Relaxed structures from a DFT study of B on C's site at the Lomer edge dislocation in C (Fd-3m)

They can include metastable forms and reference structures, such as a clean host or a free molecule. Learned potentials proposed many of the starting structures, and made any amorphous part.

The defect in the dipole's cell (BC559, charge -1), relaxed in r2SCAN:
560
Lattice="12.608 -12.6352 -1.2587 12.6073 12.6352 1.2585 0 0 10.0687" pbc="T T T"
C 12.609 -11.272 -0.001
C 13.981 -10.38 -0.001
C 11.474 -10.336 -0.001
C 12.907 -7.666 -0.001
C 15.445 -7.687 -0.001
C 7.973 -7.571 -0.001
C 10.433 -7.632 -0.001
C 11.684 -6.759 -0.001
C 14.189 -6.771 -0.001
C 16.752 -6.781 -0.001
C 6.722 -6.737 -0.001
C 9.22 -6.741 -0.001
C 5.481 -4.23 -0.001
C 7.963 -4.23 -0.001
C 10.399 -4.131 -0.001
C 12.866 -4.07 -0.001
C 15.412 -4.033 -0.001
C 18.017 -3.97 -0.001
C 20.642 -3.97 -0.001
C 6.722 -3.432 -0.001
C 4.309 -3.303 -0.001
C 9.134 -3.303 -0.001
C 11.558 -3.19 -0.001
C 14.063 -3.148 -0.001
C 16.648 -3.088 -0.001
C 22.011 -3.088 -0.001
C 19.329 -2.997 -0.001
C 5.922 -0.847 -0.001
C 7.521 -0.847 -0.001
C 0.98 -0.472 -0.001
C 3.494 -0.545 -0.001
C 9.95 -0.545 -0.001
C 12.463 -0.472 -0.001
C 14.997 -0.423 -0.001
C 23.661 -0.423 -0.001
C 17.607 -0.314 -0.005
C 21.051 -0.314 -0.005
C 12.466 -12.16 1.258
C 14.064 -9.484 1.258
C 11.559 -9.442 1.258
C 12.866 -8.563 1.258
C 15.412 -8.6 1.258
C 10.397 -8.503 1.258
C 6.722 -5.9 1.258
C 9.223 -5.893 1.258
C 11.686 -5.875 1.258
C 14.189 -5.862 1.258
C 16.752 -5.852 1.258
C 19.329 -5.846 1.258
C 5.469 -5.066 1.258
C 7.975 -5.066 1.258
C 10.435 -5.001 1.258
C 12.907 -4.967 1.258
C 15.445 -4.946 1.258
C 18.034 -4.904 1.258
C 6.722 -2.624 1.258
C 4.375 -2.437 1.258
C 9.068 -2.437 1.258
C 11.468 -2.297 1.258
C 13.979 -2.253 1.258
C 16.583 -2.184 1.258
C 22.076 -2.184 1.258
C 19.33 -2.073 1.258
C 5.636 -1.674 1.258
C 7.807 -1.674 1.258
C 3.313 -1.433 1.258
C 10.13 -1.433 1.258
C 12.604 -1.359 1.258
C 15.139 -1.308 1.258
C 23.52 -1.308 1.258
C 17.773 -1.187 1.258
C 20.886 -1.187 1.258
C 5.167 1.19 1.258
C 8.277 1.19 1.258
C 2.533 1.311 1.258
C 10.91 1.311 1.258
C 13.442 1.363 1.258
C 15.91 1.439 1.258
C 22.748 1.439 1.258
C 18.221 1.647 1.258
C 20.437 1.647 1.258
C 6.721 2.075 1.258
C 3.975 2.186 1.258
C 9.468 2.186 1.258
C 12.07 2.255 1.258
C 14.578 2.299 1.258
C 16.982 2.43 1.258
C 21.677 2.43 1.258
B 19.329 2.637 1.258
C 5.426 4.906 1.258
C 8.016 4.906 1.258
C 10.606 4.948 1.258
C 13.144 4.969 1.258
C 15.618 5.003 1.258
C 18.078 5.064 1.258
C 6.721 5.849 1.258
C 9.299 5.854 1.258
C 11.862 5.864 1.258
C 14.366 5.876 1.258
C 16.831 5.894 1.258
C 15.652 8.504 1.258
C 10.639 8.602 1.258
C 13.185 8.565 1.258
C 14.493 9.446 1.258
C 11.987 9.487 1.258
C 12.605 -11.273 2.517
C 13.979 -10.379 2.517
C 11.468 -10.335 2.516
C 12.908 -7.666 2.516
C 15.446 -7.687 2.516
C 7.981 -7.561 2.52
C 10.435 -7.631 2.517
C 11.686 -6.758 2.517
C 14.189 -6.771 2.517
C 16.752 -6.781 2.517
C 6.722 -6.732 2.518
C 9.225 -6.736 2.52
C 5.481 -4.23 2.517
C 7.963 -4.23 2.517
C 10.399 -4.131 2.517
C 12.866 -4.07 2.516
C 15.412 -4.033 2.517
C 18.017 -3.97 2.516
C 20.642 -3.97 2.516
C 6.722 -3.432 2.517
C 4.309 -3.303 2.517
C 9.134 -3.303 2.517
C 11.558 -3.189 2.516
C 14.063 -3.148 2.516
C 16.648 -3.088 2.516
C 22.011 -3.088 2.517
C 19.33 -2.997 2.516
C 5.922 -0.847 2.517
C 7.521 -0.846 2.517
C 0.98 -0.472 2.517
C 3.494 -0.545 2.517
C 9.95 -0.545 2.517
C 12.463 -0.472 2.517
C 14.997 -0.423 2.517
C 23.661 -0.423 2.517
C 17.607 -0.314 2.521
C 21.051 -0.314 2.521
C 4.999 0.313 2.517
C 8.444 0.313 2.517
C 2.392 0.426 2.517
C 11.051 0.427 2.517
C 13.585 0.475 2.516
C 16.098 0.549 2.516
C 22.561 0.549 2.516
C 18.524 0.847 2.512
C 20.134 0.847 2.511
C 6.721 3 2.517
C 4.041 3.09 2.517
C 9.402 3.09 2.517
C 11.987 3.151 2.517
C 14.493 3.193 2.516
C 16.92 3.305 2.515
C 21.739 3.305 2.515
C 5.409 3.972 2.517
C 8.034 3.972 2.517
C 10.639 4.035 2.517
C 13.185 4.072 2.517
C 15.654 4.132 2.517
C 18.091 4.236 2.526
C 20.568 4.236 2.526
C 16.828 6.742 2.517
C 9.299 6.783 2.517
C 11.861 6.773 2.517
C 14.365 6.76 2.516
C 15.616 7.634 2.516
C 8.017 7.731 2.517
C 10.606 7.69 2.517
C 13.144 7.668 2.516
C 14.583 10.338 2.516
C 12.072 10.382 2.516
C 13.446 11.276 2.516
C 19.329 3.451 2.552
C 12.464 -12.16 3.775
C 14.064 -9.485 3.775
C 11.558 -9.443 3.775
C 12.866 -8.563 3.775
C 15.412 -8.6 3.775
C 10.398 -8.501 3.775
C 6.722 -5.897 3.776
C 9.225 -5.89 3.776
C 11.686 -5.874 3.775
C 14.19 -5.862 3.775
C 16.753 -5.852 3.775
C 19.329 -5.846 3.775
C 5.468 -5.064 3.776
C 7.975 -5.064 3.776
C 10.436 -4.999 3.776
C 12.908 -4.966 3.775
C 15.445 -4.946 3.775
C 18.034 -4.904 3.775
C 6.722 -2.623 3.775
C 4.375 -2.437 3.775
C 9.068 -2.436 3.775
C 11.468 -2.296 3.775
C 13.979 -2.253 3.775
C 16.582 -2.185 3.776
C 22.077 -2.185 3.776
C 19.33 -2.075 3.776
C 5.636 -1.673 3.775
C 7.808 -1.673 3.775
C 3.313 -1.433 3.775
C 10.13 -1.432 3.775
C 12.604 -1.359 3.775
C 15.138 -1.308 3.775
C 23.52 -1.308 3.775
C 17.771 -1.19 3.776
C 20.888 -1.191 3.776
C 5.166 1.19 3.775
C 8.277 1.19 3.775
C 2.532 1.311 3.775
C 10.911 1.311 3.775
C 13.446 1.362 3.775
C 15.922 1.436 3.775
C 22.737 1.436 3.774
C 18.246 1.677 3.772
C 20.413 1.677 3.772
C 6.721 2.076 3.775
C 3.975 2.186 3.775
C 9.468 2.186 3.775
C 12.072 2.256 3.775
C 14.584 2.3 3.775
C 16.985 2.44 3.774
C 21.673 2.44 3.774
C 19.329 2.633 3.784
C 5.427 4.906 3.775
C 8.016 4.906 3.775
C 10.605 4.948 3.775
C 13.143 4.969 3.775
C 15.616 5.005 3.775
C 18.07 5.074 3.778
C 6.721 5.849 3.775
C 9.299 5.854 3.775
C 11.862 5.865 3.775
C 14.365 5.877 3.775
C 16.826 5.9 3.779
C 15.652 8.504 3.775
C 10.639 8.602 3.775
C 13.185 8.565 3.775
C 14.493 9.446 3.775
C 11.987 9.487 3.775
C 12.604 -11.273 5.034
C 13.979 -10.38 5.034
C 11.468 -10.335 5.034
C 12.908 -7.666 5.034
C 15.445 -7.688 5.034
C 7.976 -7.566 5.034
C 10.435 -7.631 5.034
C 11.686 -6.758 5.034
C 14.189 -6.771 5.034
C 16.752 -6.781 5.034
C 6.722 -6.733 5.034
C 9.224 -6.738 5.034
C 5.48 -4.229 5.034
C 7.963 -4.228 5.034
C 10.4 -4.129 5.034
C 12.866 -4.07 5.034
C 15.412 -4.033 5.034
C 18.017 -3.971 5.034
C 20.642 -3.971 5.034
C 6.722 -3.431 5.034
C 4.309 -3.302 5.034
C 9.135 -3.302 5.034
C 11.558 -3.188 5.034
C 14.063 -3.148 5.034
C 16.648 -3.089 5.034
C 22.011 -3.089 5.034
C 19.33 -2.998 5.034
C 5.922 -0.846 5.034
C 7.522 -0.846 5.034
C 0.979 -0.472 5.034
C 3.493 -0.545 5.034
C 9.95 -0.545 5.034
C 12.464 -0.472 5.034
C 14.999 -0.424 5.034
C 23.66 -0.424 5.034
C 17.607 -0.311 5.033
C 21.052 -0.311 5.033
C 4.999 0.313 5.034
C 8.445 0.313 5.034
C 2.391 0.427 5.034
C 11.052 0.427 5.034
C 13.587 0.475 5.034
C 16.101 0.548 5.033
C 22.557 0.548 5.033
C 18.529 0.85 5.032
C 20.129 0.85 5.032
C 6.721 3 5.034
C 4.041 3.09 5.034
C 9.402 3.09 5.034
C 11.987 3.151 5.034
C 14.493 3.193 5.034
C 16.917 3.305 5.033
C 21.741 3.306 5.033
C 19.329 3.433 5.04
C 5.409 3.972 5.034
C 8.034 3.972 5.034
C 10.639 4.035 5.034
C 13.185 4.072 5.034
C 15.653 4.134 5.034
C 18.088 4.234 5.035
C 20.57 4.234 5.035
C 16.826 6.745 5.035
C 9.299 6.783 5.034
C 11.861 6.773 5.034
C 14.365 6.761 5.034
C 15.615 7.636 5.035
C 8.017 7.731 5.034
C 10.606 7.69 5.034
C 13.143 7.669 5.034
C 14.582 10.339 5.034
C 12.072 10.382 5.034
C 13.446 11.276 5.034
C 12.464 -12.16 6.292
C 14.064 -9.485 6.292
C 11.558 -9.443 6.292
C 12.866 -8.563 6.292
C 15.412 -8.6 6.292
C 10.398 -8.501 6.292
C 6.722 -5.898 6.292
C 9.225 -5.89 6.291
C 11.686 -5.874 6.292
C 14.19 -5.863 6.292
C 16.752 -5.852 6.292
C 19.329 -5.847 6.292
C 5.468 -5.064 6.292
C 7.975 -5.064 6.292
C 10.436 -5 6.291
C 12.908 -4.967 6.292
C 15.445 -4.946 6.292
C 18.034 -4.904 6.292
C 6.722 -2.623 6.293
C 4.375 -2.437 6.293
C 9.068 -2.436 6.292
C 11.468 -2.296 6.292
C 13.979 -2.253 6.292
C 16.582 -2.184 6.292
C 22.077 -2.184 6.292
C 19.33 -2.074 6.292
C 5.636 -1.673 6.292
C 7.808 -1.673 6.292
C 3.313 -1.433 6.293
C 10.13 -1.432 6.292
C 12.605 -1.359 6.292
C 15.139 -1.308 6.292
C 23.519 -1.308 6.292
C 17.773 -1.187 6.292
C 20.886 -1.187 6.292
C 5.166 1.19 6.292
C 8.277 1.19 6.292
C 2.532 1.311 6.292
C 10.912 1.311 6.292
C 13.447 1.362 6.292
C 15.922 1.435 6.292
C 22.737 1.435 6.292
C 18.244 1.675 6.292
C 20.414 1.675 6.292
C 6.721 2.076 6.292
C 3.974 2.186 6.292
C 9.469 2.186 6.292
C 12.072 2.256 6.292
C 14.584 2.3 6.292
C 16.984 2.44 6.292
C 21.674 2.44 6.292
C 19.329 2.628 6.292
C 5.427 4.906 6.292
C 8.016 4.906 6.292
C 10.606 4.948 6.292
C 13.143 4.969 6.292
C 15.616 5.004 6.292
C 18.075 5.069 6.292
C 6.721 5.848 6.292
C 9.299 5.854 6.292
C 11.862 5.864 6.292
C 14.365 5.878 6.292
C 16.827 5.897 6.292
C 15.651 8.506 6.292
C 10.639 8.602 6.293
C 13.185 8.566 6.292
C 14.492 9.447 6.292
C 11.987 9.487 6.292
C 7.981 -7.561 7.548
C 6.722 -6.732 7.549
C 9.225 -6.736 7.547
C 19.329 3.433 7.545
C 18.088 4.234 7.55
C 20.57 4.234 7.55
C 16.826 6.745 7.55
C 15.615 7.636 7.55
C 12.605 -11.273 7.551
C 13.979 -10.38 7.551
C 11.468 -10.335 7.551
C 12.908 -7.666 7.551
C 15.445 -7.688 7.551
C 10.435 -7.631 7.551
C 11.686 -6.758 7.551
C 14.189 -6.771 7.551
C 16.752 -6.781 7.551
C 5.481 -4.23 7.551
C 7.963 -4.23 7.551
C 10.399 -4.131 7.551
C 12.866 -4.07 7.551
C 15.412 -4.033 7.55
C 18.017 -3.971 7.55
C 20.642 -3.971 7.55
C 6.722 -3.432 7.551
C 4.309 -3.303 7.551
C 9.134 -3.303 7.551
C 11.558 -3.189 7.551
C 14.063 -3.148 7.551
C 16.647 -3.089 7.55
C 22.011 -3.089 7.55
C 19.329 -2.998 7.551
C 5.922 -0.847 7.551
C 7.522 -0.846 7.551
C 0.979 -0.472 7.551
C 3.493 -0.545 7.551
C 9.95 -0.545 7.551
C 12.464 -0.472 7.551
C 14.999 -0.424 7.551
C 23.66 -0.424 7.551
C 17.607 -0.311 7.551
C 21.052 -0.311 7.551
C 4.999 0.313 7.551
C 8.444 0.313 7.551
C 2.391 0.427 7.551
C 11.052 0.427 7.551
C 13.587 0.475 7.551
C 16.101 0.548 7.551
C 22.557 0.548 7.551
C 18.529 0.85 7.552
C 20.129 0.85 7.552
C 6.721 3 7.551
C 4.041 3.09 7.551
C 9.402 3.09 7.551
C 11.987 3.151 7.551
C 14.493 3.193 7.551
C 16.917 3.305 7.551
C 21.741 3.305 7.551
C 5.409 3.972 7.551
C 8.034 3.972 7.551
C 10.639 4.035 7.551
C 13.185 4.072 7.551
C 15.653 4.134 7.551
C 9.299 6.783 7.551
C 11.861 6.773 7.551
C 14.365 6.761 7.551
C 8.017 7.731 7.551
C 10.606 7.689 7.551
C 13.143 7.668 7.551
C 14.582 10.339 7.551
C 12.072 10.382 7.551
C 13.446 11.276 7.551
C 12.466 -12.16 8.809
C 14.064 -9.484 8.809
C 11.559 -9.442 8.81
C 12.866 -8.563 8.809
C 15.412 -8.6 8.809
C 10.396 -8.503 8.809
C 6.722 -5.9 8.81
C 9.223 -5.893 8.809
C 11.686 -5.875 8.81
C 14.189 -5.862 8.809
C 16.752 -5.852 8.809
C 19.329 -5.846 8.809
C 5.469 -5.066 8.809
C 7.975 -5.066 8.809
C 10.435 -5.001 8.81
C 12.907 -4.967 8.809
C 15.445 -4.946 8.809
C 18.034 -4.904 8.809
C 6.722 -2.624 8.81
C 4.375 -2.437 8.81
C 9.068 -2.437 8.809
C 11.468 -2.297 8.809
C 13.979 -2.253 8.809
C 16.582 -2.185 8.808
C 22.077 -2.186 8.808
C 19.33 -2.075 8.809
C 5.636 -1.674 8.809
C 7.808 -1.674 8.809
C 3.313 -1.433 8.81
C 10.13 -1.433 8.809
C 12.604 -1.359 8.809
C 15.138 -1.308 8.809
C 23.52 -1.308 8.809
C 17.771 -1.191 8.808
C 20.888 -1.191 8.809
C 5.166 1.19 8.809
C 8.277 1.19 8.809
C 2.532 1.311 8.809
C 10.911 1.311 8.809
C 13.446 1.362 8.809
C 15.922 1.436 8.81
C 22.737 1.436 8.81
C 18.246 1.677 8.812
C 20.413 1.677 8.812
C 6.721 2.076 8.809
C 3.975 2.186 8.809
C 9.468 2.186 8.809
C 12.072 2.256 8.809
C 14.584 2.3 8.81
C 16.985 2.44 8.811
C 21.673 2.44 8.811
C 19.329 2.633 8.801
C 5.427 4.906 8.809
C 8.016 4.906 8.809
C 10.605 4.948 8.809
C 13.143 4.969 8.809
C 15.616 5.005 8.809
C 18.07 5.074 8.806
C 6.721 5.848 8.809
C 9.299 5.854 8.809
C 11.862 5.864 8.809
C 14.365 5.877 8.809
C 16.826 5.899 8.806
C 15.652 8.504 8.809
C 10.639 8.602 8.809
C 13.185 8.565 8.809
C 14.493 9.446 8.81
C 11.987 9.487 8.809
C 19.329 3.451 10.032
C 4.999 0.313 10.068
C 8.444 0.313 10.068
C 2.392 0.426 10.068
C 11.051 0.427 10.068
C 13.585 0.475 10.068
C 16.098 0.549 10.068
C 22.561 0.549 10.068
C 18.524 0.847 10.073
C 20.134 0.847 10.073
C 6.721 3 10.068
C 4.041 3.09 10.068
C 9.402 3.09 10.068
C 11.987 3.151 10.068
C 14.493 3.193 10.068
C 16.92 3.305 10.069
C 21.739 3.305 10.069
C 5.409 3.972 10.068
C 8.034 3.972 10.068
C 10.639 4.035 10.068
C 13.185 4.072 10.068
C 15.655 4.132 10.068
C 18.091 4.236 10.058
C 20.568 4.237 10.058
C 16.828 6.742 10.068
C 9.299 6.783 10.068
C 11.862 6.773 10.068
C 14.365 6.76 10.068
C 15.616 7.634 10.068
C 8.017 7.731 10.068
C 10.606 7.689 10.068
C 13.144 7.668 10.068
C 14.583 10.338 10.068
C 12.072 10.382 10.068
C 13.446 11.276 10.068
